Relaxed structures: I4/mmm Ba4Sb2O(101) on R-3c Al2O3(01-12)

2 cells of Ba4Sb2O(101) on 4 of Al2O3(01-12), with [010] along [01-1-1]; the film is strained by +0.1% and −2.6% in the plane and +0.7% along its normal. The learned potential PET-MAD placed the film on the substrate, for up to three pairs of terminations. DFT then relaxed up to 6 Å on each side of the interface, with the rest of the substrate held and the rest of the film rigid, and the same atoms of each slab alone.

The interface (80 Al, 40 Ba, 130 O and 20 Sb atoms), relaxed in r2SCAN+rVV10:
270
Lattice="0 5.1145 0 -18.9962 0 0 0 0 56" pbc="T T F"
O -15.855 1.017 7.011
O -11.106 1.017 7.011
O -6.357 1.017 7.011
O -1.608 1.017 7.011
O -15.013 3.575 7.013
O -10.264 3.575 7.013
O -5.515 3.575 7.013
O -0.766 3.575 7.013
Al -14.382 0.123 7.42
Al -9.633 0.123 7.42
Al -4.884 0.123 7.42
Al -0.135 0.123 7.42
Al -16.486 2.68 7.42
Al -11.737 2.68 7.42
Al -6.988 2.68 7.42
Al -2.239 2.68 7.42
O -18.066 1.597 7.926
O -13.317 1.597 7.926
O -8.568 1.597 7.926
O -3.819 1.597 7.926
O -17.552 4.154 7.926
O -12.803 4.154 7.926
O -8.053 4.154 7.926
O -3.304 4.154 7.926
Al -16.64 0.474 8.701
Al -11.89 0.474 8.701
Al -7.141 0.474 8.701
Al -2.392 0.474 8.701
Al -18.978 3.032 8.701
Al -14.229 3.032 8.701
Al -9.48 3.032 8.701
Al -4.731 3.032 8.701
O -15.886 2.291 9.15
O -11.137 2.291 9.15
O -6.388 2.291 9.15
O -1.639 2.291 9.15
O -14.982 4.849 9.151
O -10.233 4.849 9.151
O -5.484 4.849 9.151
O -0.735 4.849 9.151
O -17.358 0.562 10.427
O -12.609 0.562 10.427
O -7.86 0.562 10.427
O -3.111 0.562 10.427
O -18.26 3.118 10.427
O -13.511 3.118 10.427
O -8.762 3.118 10.427
O -4.013 3.118 10.427
Al -16.62 2.348 10.813
Al -11.871 2.348 10.813
Al -7.122 2.348 10.813
Al -2.373 2.348 10.813
Al -14.248 4.905 10.814
Al -9.499 4.905 10.814
Al -4.75 4.905 10.814
Al -0.001 4.905 10.814
O -15.167 1.233 11.52
O -10.418 1.233 11.52
O -5.669 1.233 11.52
O -0.92 1.233 11.52
O -15.702 3.791 11.52
O -10.952 3.791 11.52
O -6.203 3.791 11.52
O -1.454 3.791 11.52
Al -16.622 0.119 12.229
Al -11.873 0.119 12.229
Al -7.124 0.119 12.229
Al -2.374 0.119 12.229
Al -14.247 2.676 12.229
Al -9.498 2.676 12.229
Al -4.749 2.676 12.229
Al 0 2.676 12.229
O -17.349 1.909 12.584
O -12.6 1.909 12.584
O -7.851 1.909 12.584
O -3.102 1.909 12.584
O -18.269 4.466 12.584
O -13.52 4.466 12.584
O -8.771 4.466 12.584
O -4.022 4.466 12.584
O -15.894 0.206 13.929
O -11.145 0.206 13.929
O -6.396 0.206 13.929
O -1.647 0.206 13.929
O -14.974 2.763 13.929
O -10.225 2.763 13.929
O -5.476 2.763 13.929
O -0.727 2.763 13.929
Al -16.622 1.996 14.284
Al -11.873 1.996 14.284
Al -7.124 1.996 14.284
Al -2.374 1.996 14.284
Al -14.247 4.553 14.284
Al -9.498 4.553 14.284
Al -4.749 4.553 14.284
Al 0 4.553 14.284
O -18.076 0.881 14.992
O -13.327 0.881 14.992
O -8.578 0.881 14.992
O -3.829 0.881 14.992
O -17.542 3.438 14.992
O -12.793 3.438 14.992
O -8.044 3.438 14.992
O -3.295 3.438 14.992
Al -14.247 2.323 15.7
Al -9.498 2.323 15.7
Al -4.749 2.323 15.7
Al 0 2.323 15.7
Al -16.622 4.881 15.7
Al -11.873 4.881 15.7
Al -7.124 4.881 15.7
Al -2.374 4.881 15.7
O -15.894 1.556 16.056
O -11.145 1.556 16.056
O -6.396 1.556 16.056
O -1.647 1.556 16.056
O -14.974 4.114 16.056
O -10.225 4.114 16.056
O -5.476 4.114 16.056
O -0.727 4.114 16.056
O -18.269 2.411 17.401
O -13.52 2.411 17.401
O -8.771 2.411 17.401
O -4.022 2.411 17.401
O -17.349 4.968 17.401
O -12.6 4.968 17.401
O -7.851 4.968 17.401
O -3.102 4.968 17.401
Al -16.622 1.643 17.756
Al -11.873 1.643 17.756
Al -7.124 1.643 17.756
Al -2.374 1.643 17.756
Al -14.247 4.201 17.756
Al -9.498 4.201 17.756
Al -4.749 4.201 17.756
Al 0 4.201 17.756
O -5.668 0.525 18.424
O -15.703 3.087 18.45
O -6.198 3.081 18.436
O -15.166 0.536 18.452
O -10.417 0.529 18.463
O -0.922 0.525 18.456
O -10.956 3.09 18.465
O -1.451 3.079 18.451
Al -4.755 1.953 19.136
Al -7.136 4.52 19.123
Al -2.361 4.519 19.148
Al -18.993 1.97 19.165
Al -14.239 1.977 19.182
Al -9.512 1.972 19.189
Al -16.614 4.523 19.176
Al -11.883 4.534 19.192
O -7.857 1.2 19.541
O -3.114 1.183 19.539
O -3.991 3.739 19.535
O -17.371 1.201 19.557
O -12.591 1.206 19.578
O -18.268 3.748 19.561
O -13.525 3.765 19.576
O -8.76 3.751 19.551
O -6.333 4.575 20.735
O -14.983 2.04 20.841
O -5.483 2.01 20.799
O -0.772 2.027 20.839
O -15.931 4.607 20.839
O -1.622 4.578 20.835
O -10.203 2.055 20.887
O -11.125 4.598 20.867
Al -7.165 1.303 21.248
Al -2.414 1.26 21.243
Al -4.71 3.801 21.225
Al -16.623 1.226 21.277
Al -11.813 1.313 21.31
Al -18.93 3.841 21.288
Al -9.498 3.787 21.291
Al -14.339 3.878 21.306
O -8.544 0.118 22.016
O -3.81 0.139 22.007
O -8.037 2.736 22.028
O -3.308 2.686 22.015
O -18.095 0.171 22.061
O -13.315 0.16 22.057
O -17.598 2.677 22.102
O -12.792 2.723 22.079
Al -6.944 4.181 22.354
Al -0.164 1.617 22.521
Al -14.313 1.665 22.541
Al -2.294 4.167 22.506
Al -4.883 1.616 22.558
Al -11.774 4.216 22.562
O -6.353 0.708 22.909
O -15.799 0.765 22.943
Al -9.485 1.609 22.915
O -5.526 3.29 22.905
O -1.614 0.695 23.033
O -11.12 0.765 23.049
O -15.052 3.288 23.005
O -0.842 3.269 23.04
Al -16.621 4.218 22.979
O -10.282 3.349 23.079
O -8.818 1.503 24.581
O -17.308 4.25 24.642
Ba -8.14 4.155 24.94
Ba -16.733 1.767 25.009
Ba -1.026 4.311 25.624
Ba -11.022 1.63 25.811
Sb -4.547 4.213 26.717
Sb -14.081 1.681 26.986
Ba -6.806 1.637 27.262
Ba -16.383 4.258 27.351
Sb -18.898 1.708 27.936
Sb -9.485 4.212 28.011
Ba -3.265 1.676 28.977
Ba -12.806 4.225 29.152
Ba -15.848 1.666 29.883
O -6.345 1.669 29.881
O -15.844 4.226 29.881
Ba -6.349 4.223 29.883
Ba -9.369 1.695 30.747
Ba -18.867 4.252 30.747
Sb -12.703 1.662 31.729
Sb -3.205 4.219 31.729
Ba -5.625 1.664 32.424
Ba -15.123 4.221 32.424
Sb -17.538 1.669 33.118
Sb -8.04 4.226 33.118
Ba -1.877 1.635 34.102
Ba -11.375 4.192 34.102
Ba -14.392 1.666 34.966
O -4.89 1.669 34.964
O -14.388 4.226 34.964
Ba -4.894 4.223 34.966
Ba -7.914 1.695 35.83
Ba -17.412 4.252 35.83
Sb -11.248 1.662 36.811
Sb -1.75 4.219 36.811
Ba -4.17 1.664 37.507
Ba -13.668 4.221 37.507
Sb -16.083 1.669 38.201
Sb -6.585 4.226 38.201
Ba -0.422 1.635 39.185
Ba -9.92 4.192 39.185
Ba -12.937 1.666 40.048
O -3.435 1.669 40.046
O -12.933 4.226 40.046
Ba -3.439 4.223 40.048
Ba -6.458 1.695 40.913
Ba -15.957 4.252 40.913
Sb -9.793 1.662 41.894
Sb -0.295 4.219 41.894
Ba -2.714 1.664 42.59
Ba -12.213 4.221 42.59
Sb -14.627 1.669 43.284
Sb -5.129 4.226 43.284
Ba -18.097 1.665 44.366
Ba -8.598 4.223 44.366
Ba -11.493 1.667 45.105
Ba -1.995 4.224 45.105
O -1.639 1.667 45.233
O -11.137 4.224 45.233
Ba -5.186 1.666 45.845
Ba -14.684 4.224 45.845
Sb -8.428 1.667 47.158
Sb -17.926 4.224 47.158
Ba -1.529 1.664 47.859
Ba -11.027 4.221 47.859
Sb -13.349 1.667 47.968
Sb -3.851 4.224 47.968
Ba -16.413 1.666 48.923
Ba -6.915 4.224 48.923

The strained slab of I4/mmm Ba4Sb2O(101) alone (40 Ba, 10 O and 20 Sb atoms), relaxed in r2SCAN+rVV10:
70
Lattice="0 5.1145 0 -18.9962 0 0 0 0 38.4" pbc="T T F"
Ba -17.205 1.668 7.12
Ba -7.708 4.223 7.121
O -8.424 1.656 7.366
O -17.921 4.205 7.366
Ba -10.72 1.664 8.364
Ba -1.222 4.22 8.363
Sb -14.205 1.664 9.06
Sb -4.707 4.219 9.06
Ba -6.978 1.662 9.625
Ba -16.477 4.221 9.625
Sb -0.015 1.665 10.379
Sb -9.513 4.223 10.379
Ba -3.437 1.663 11.378
Ba -12.935 4.221 11.378
Ba -15.901 1.659 12.231
O -6.399 1.662 12.229
O -15.897 4.219 12.229
Ba -6.403 4.217 12.231
Ba -9.423 1.688 13.095
Ba -18.921 4.245 13.095
Sb -12.757 1.655 14.077
Sb -3.259 4.213 14.077
Ba -5.679 1.657 14.772
Ba -15.177 4.214 14.772
Sb -17.592 1.662 15.467
Sb -8.094 4.219 15.467
Ba -1.931 1.628 16.451
Ba -11.429 4.185 16.451
Ba -14.446 1.659 17.314
O -4.944 1.662 17.312
O -14.442 4.219 17.312
Ba -4.948 4.217 17.314
Ba -7.967 1.688 18.178
Ba -17.466 4.245 18.178
Sb -11.302 1.655 19.16
Sb -1.804 4.213 19.16
Ba -4.223 1.657 19.855
Ba -13.722 4.214 19.855
Sb -16.137 1.662 20.55
Sb -6.638 4.219 20.55
Ba -0.475 1.628 21.534
Ba -9.974 4.185 21.534
Ba -12.991 1.659 22.397
O -3.489 1.662 22.395
O -12.987 4.219 22.395
Ba -3.493 4.217 22.397
Ba -6.512 1.688 23.261
Ba -16.01 4.245 23.261
Sb -9.846 1.655 24.243
Sb -0.348 4.213 24.243
Ba -2.768 1.657 24.938
Ba -12.266 4.214 24.938
Sb -14.681 1.662 25.633
Sb -5.183 4.219 25.633
Ba -18.15 1.659 26.715
Ba -8.652 4.216 26.715
Ba -11.547 1.66 27.454
Ba -2.049 4.217 27.454
O -1.693 1.66 27.581
O -11.191 4.217 27.581
Ba -5.24 1.66 28.193
Ba -14.738 4.217 28.193
Sb -8.482 1.66 29.506
Sb -17.98 4.218 29.506
Ba -1.583 1.657 30.207
Ba -11.081 4.215 30.207
Sb -13.403 1.66 30.316
Sb -3.905 4.217 30.316
Ba -16.467 1.66 31.272
Ba -6.969 4.217 31.272

The interface (80 Al, 40 Ba, 130 O and 20 Sb atoms), relaxed in r2SCAN+rVV10:
270
Lattice="0 5.1145 0 -18.9962 0 0 0 0 56" pbc="T T F"
O -15.855 1.017 7.008
O -11.106 1.017 7.008
O -6.357 1.017 7.008
O -1.608 1.017 7.008
O -15.013 3.575 7.009
O -10.264 3.575 7.009
O -5.515 3.575 7.009
O -0.766 3.575 7.009
Al -14.382 0.123 7.416
Al -9.633 0.123 7.416
Al -4.884 0.123 7.416
Al -0.135 0.123 7.416
Al -16.486 2.68 7.416
Al -11.737 2.68 7.416
Al -6.988 2.68 7.416
Al -2.239 2.68 7.416
O -18.066 1.597 7.922
O -13.317 1.597 7.922
O -8.568 1.597 7.922
O -3.819 1.597 7.922
O -17.552 4.154 7.922
O -12.803 4.154 7.922
O -8.053 4.154 7.922
O -3.304 4.154 7.922
Al -16.64 0.474 8.697
Al -11.89 0.474 8.697
Al -7.141 0.474 8.697
Al -2.392 0.474 8.697
Al -18.978 3.032 8.698
Al -14.229 3.032 8.698
Al -9.48 3.032 8.698
Al -4.731 3.032 8.698
O -15.886 2.291 9.147
O -11.137 2.291 9.147
O -6.388 2.291 9.147
O -1.639 2.291 9.147
O -14.982 4.849 9.148
O -10.233 4.849 9.148
O -5.484 4.849 9.148
O -0.735 4.849 9.148
O -17.358 0.562 10.423
O -12.609 0.562 10.423
O -7.86 0.562 10.423
O -3.111 0.562 10.423
O -18.26 3.118 10.424
O -13.511 3.118 10.424
O -8.762 3.118 10.424
O -4.013 3.118 10.424
Al -16.62 2.348 10.809
Al -11.871 2.348 10.809
Al -7.122 2.348 10.809
Al -2.373 2.348 10.809
Al -14.248 4.905 10.81
Al -9.499 4.905 10.81
Al -4.75 4.905 10.81
Al -0.001 4.905 10.81
O -15.167 1.233 11.517
O -10.418 1.233 11.517
O -5.669 1.233 11.517
O -0.92 1.233 11.517
O -15.702 3.791 11.517
O -10.952 3.791 11.517
O -6.203 3.791 11.517
O -1.454 3.791 11.517
Al -16.622 0.119 12.225
Al -11.873 0.119 12.225
Al -7.124 0.119 12.225
Al -2.374 0.119 12.225
Al -14.247 2.676 12.225
Al -9.498 2.676 12.225
Al -4.749 2.676 12.225
Al 0 2.676 12.225
O -17.349 1.909 12.58
O -12.6 1.909 12.58
O -7.851 1.909 12.58
O -3.102 1.909 12.58
O -18.269 4.466 12.58
O -13.52 4.466 12.58
O -8.771 4.466 12.58
O -4.022 4.466 12.58
O -15.894 0.206 13.926
O -11.145 0.206 13.926
O -6.396 0.206 13.926
O -1.647 0.206 13.926
O -14.974 2.763 13.926
O -10.225 2.763 13.926
O -5.476 2.763 13.926
O -0.727 2.763 13.926
Al -16.622 1.996 14.281
Al -11.873 1.996 14.281
Al -7.124 1.996 14.281
Al -2.374 1.996 14.281
Al -14.247 4.553 14.281
Al -9.498 4.553 14.281
Al -4.749 4.553 14.281
Al 0 4.553 14.281
O -18.076 0.881 14.989
O -13.327 0.881 14.989
O -8.578 0.881 14.989
O -3.829 0.881 14.989
O -17.542 3.438 14.989
O -12.793 3.438 14.989
O -8.044 3.438 14.989
O -3.295 3.438 14.989
Al -14.247 2.323 15.697
Al -9.498 2.323 15.697
Al -4.749 2.323 15.697
Al 0 2.323 15.697
Al -16.622 4.881 15.697
Al -11.873 4.881 15.697
Al -7.124 4.881 15.697
Al -2.374 4.881 15.697
O -15.894 1.556 16.052
O -11.145 1.556 16.052
O -6.396 1.556 16.052
O -1.647 1.556 16.052
O -14.974 4.114 16.052
O -10.225 4.114 16.052
O -5.476 4.114 16.052
O -0.727 4.114 16.052
O -18.269 2.411 17.398
O -13.52 2.411 17.398
O -8.771 2.411 17.398
O -4.022 2.411 17.398
O -17.349 4.968 17.398
O -12.6 4.968 17.398
O -7.851 4.968 17.398
O -3.102 4.968 17.398
Al -16.622 1.643 17.753
Al -11.873 1.643 17.753
Al -7.124 1.643 17.753
Al -2.374 1.643 17.753
Al -14.247 4.201 17.753
Al -9.498 4.201 17.753
Al -4.749 4.201 17.753
Al 0 4.201 17.753
O -15.168 0.522 18.448
O -10.423 0.523 18.448
O -5.664 0.532 18.444
O -15.7 3.087 18.443
O -10.957 3.079 18.448
O -6.203 3.088 18.443
O -0.919 0.533 18.45
O -1.456 3.09 18.453
Al -14.251 1.963 19.13
Al -9.484 1.96 19.148
Al -4.741 1.972 19.163
Al -0.01 1.975 19.188
Al -16.631 4.524 19.169
Al -11.866 4.519 19.154
Al -7.125 4.523 19.162
Al -2.376 4.536 19.165
O -12.607 1.191 19.549
O -7.858 1.196 19.539
O -13.511 3.749 19.543
O -8.772 3.744 19.536
O -17.361 1.192 19.556
O -3.097 1.207 19.567
O -18.255 3.754 19.563
O -4.024 3.769 19.559
O -15.022 2.025 20.778
O -10.22 2.006 20.822
O -5.496 2.04 20.82
O -11.125 4.567 20.836
O -6.432 4.597 20.83
O -1.613 4.607 20.824
O -0.704 2.059 20.871
O -15.891 4.583 20.851
Al -11.841 1.265 21.245
Al -14.251 3.84 21.236
Al -7.123 1.219 21.273
Al -16.714 1.273 21.289
Al -2.301 1.32 21.289
Al -18.965 3.792 21.315
Al -9.462 3.795 21.256
Al -4.832 3.88 21.257
O -13.292 0.129 21.989
O -8.583 0.13 21.999
O -12.804 2.683 21.999
O -8.074 2.672 22.037
O -3.316 2.716 22.026
O -18.04 0.148 22.106
O -3.827 0.153 22.052
O -17.541 2.729 22.073
Al -14.334 1.59 22.366
Al -4.853 1.673 22.506
Al -2.288 4.198 22.457
Al -9.567 1.586 22.557
Al -16.506 4.186 22.62
Al -11.749 4.178 22.558
Al -7.175 4.179 22.85
O -15.754 0.734 22.988
O -11.109 0.74 22.994
O -6.295 0.749 22.968
O -1.631 0.729 23.024
Al -0.048 1.654 22.972
O -10.317 3.232 22.988
O -14.981 3.259 22.96
O -5.531 3.327 22.967
O -0.838 3.347 23.02
Ba -5.071 4.575 25.214
Ba -14.866 1.967 25.355
Sb -8.319 4.503 25.465
Sb -18.043 1.909 25.569
Ba -10.797 1.957 25.67
Ba -1.207 4.497 25.657
Sb -3.7 2.014 26.949
Sb -13.198 4.505 26.894
Ba -7.263 1.953 27.859
Ba -16.828 4.482 27.964
O -9.868 1.931 28.457
Ba -10.119 4.492 28.492
O -0.334 4.49 28.531
Ba -0.744 1.936 28.597
Ba -13.127 1.932 29.55
Ba -3.693 4.514 29.555
Sb -16.489 1.935 30.485
Sb -6.991 4.492 30.485
Ba -9.411 1.936 31.18
Ba -18.909 4.493 31.18
Sb -2.328 1.941 31.875
Sb -11.826 4.498 31.875
Ba -5.663 1.907 32.858
Ba -15.161 4.465 32.858
Ba -18.178 1.939 33.722
O -8.676 1.941 33.72
O -18.174 4.498 33.72
Ba -8.68 4.496 33.722
Ba -11.7 1.967 34.586
Ba -2.201 4.525 34.586
Sb -15.034 1.935 35.568
Sb -5.536 4.492 35.568
Ba -7.955 1.936 36.263
Ba -17.453 4.493 36.263
Sb -0.872 1.941 36.958
Sb -10.37 4.498 36.958
Ba -4.208 1.907 37.941
Ba -13.706 4.465 37.941
Ba -16.723 1.939 38.805
O -7.221 1.941 38.803
O -16.719 4.498 38.803
Ba -7.224 4.496 38.805
Ba -10.244 1.967 39.669
Ba -0.746 4.525 39.669
Sb -13.578 1.935 40.65
Sb -4.08 4.492 40.65
Ba -6.5 1.936 41.346
Ba -15.998 4.493 41.346
Sb -18.413 1.941 42.04
Sb -8.915 4.498 42.04
Ba -2.752 1.907 43.024
Ba -12.25 4.465 43.024
Ba -15.267 1.939 43.888
O -5.765 1.941 43.886
O -15.263 4.498 43.886
Ba -5.769 4.496 43.888
Ba -8.761 1.938 44.736
Ba -18.259 4.495 44.736
Sb -12.154 1.931 45.76
Sb -2.656 4.488 45.76
Ba -5.207 1.934 46.483
Ba -14.705 4.491 46.483
Sb -16.977 1.936 47.039
Sb -7.479 4.494 47.039
Ba -1.483 1.932 47.808
Ba -10.981 4.489 47.808
O -3.789 1.925 48.741
O -13.287 4.482 48.741
Ba -14.021 1.933 48.994
Ba -4.523 4.491 48.994

The strained slab of I4/mmm Ba4Sb2O(101) alone (40 Ba, 10 O and 20 Sb atoms), relaxed in r2SCAN+rVV10:
70
Lattice="0 5.1145 0 -18.9962 0 0 0 0 38.4" pbc="T T F"
Ba -14.658 1.892 7.114
Ba -5.159 4.452 7.114
Sb -17.736 1.895 8.047
Sb -8.237 4.453 8.046
Ba -10.575 1.896 8.188
Ba -1.078 4.453 8.189
Sb -3.67 1.895 8.879
Sb -13.168 4.45 8.879
Ba -6.942 1.896 10.185
Ba -16.439 4.452 10.185
O -10.435 1.896 10.82
O -0.939 4.453 10.822
Ba -0.609 1.896 10.92
Ba -10.106 4.453 10.919
Ba -12.989 1.894 11.677
Ba -3.492 4.453 11.678
Sb -16.468 1.895 12.762
Sb -6.969 4.452 12.762
Ba -9.389 1.896 13.458
Ba -18.887 4.454 13.458
Sb -2.306 1.901 14.152
Sb -11.804 4.459 14.152
Ba -5.641 1.868 15.136
Ba -15.139 4.425 15.136
Ba -18.156 1.899 15.999
O -8.654 1.901 15.997
O -18.152 4.459 15.997
Ba -8.658 4.456 15.999
Ba -11.678 1.928 16.863
Ba -2.18 4.485 16.863
Sb -15.012 1.895 17.845
Sb -5.514 4.452 17.845
Ba -7.934 1.896 18.541
Ba -17.432 4.454 18.541
Sb -0.851 1.901 19.235
Sb -10.349 4.459 19.235
Ba -4.186 1.868 20.219
Ba -13.684 4.425 20.219
Ba -16.701 1.899 21.082
O -7.199 1.901 21.08
O -16.697 4.459 21.08
Ba -7.203 4.456 21.082
Ba -10.223 1.928 21.946
Ba -0.724 4.485 21.946
Sb -13.557 1.895 22.928
Sb -4.059 4.452 22.928
Ba -6.478 1.896 23.623
Ba -15.977 4.454 23.623
Sb -18.392 1.901 24.318
Sb -8.893 4.459 24.318
Ba -2.731 1.868 25.302
Ba -12.229 4.425 25.302
Ba -15.246 1.899 26.165
O -5.744 1.901 26.163
O -15.242 4.459 26.163
Ba -5.747 4.456 26.165
Ba -8.739 1.898 27.013
Ba -18.238 4.455 27.013
Sb -12.132 1.891 28.037
Sb -2.634 4.448 28.037
Ba -5.185 1.894 28.761
Ba -14.683 4.452 28.761
Sb -16.956 1.897 29.316
Sb -7.458 4.454 29.316
Ba -1.461 1.892 30.085
Ba -10.959 4.449 30.085
O -3.767 1.885 31.019
O -13.265 4.443 31.019
Ba -13.999 1.894 31.272
Ba -4.501 4.451 31.272
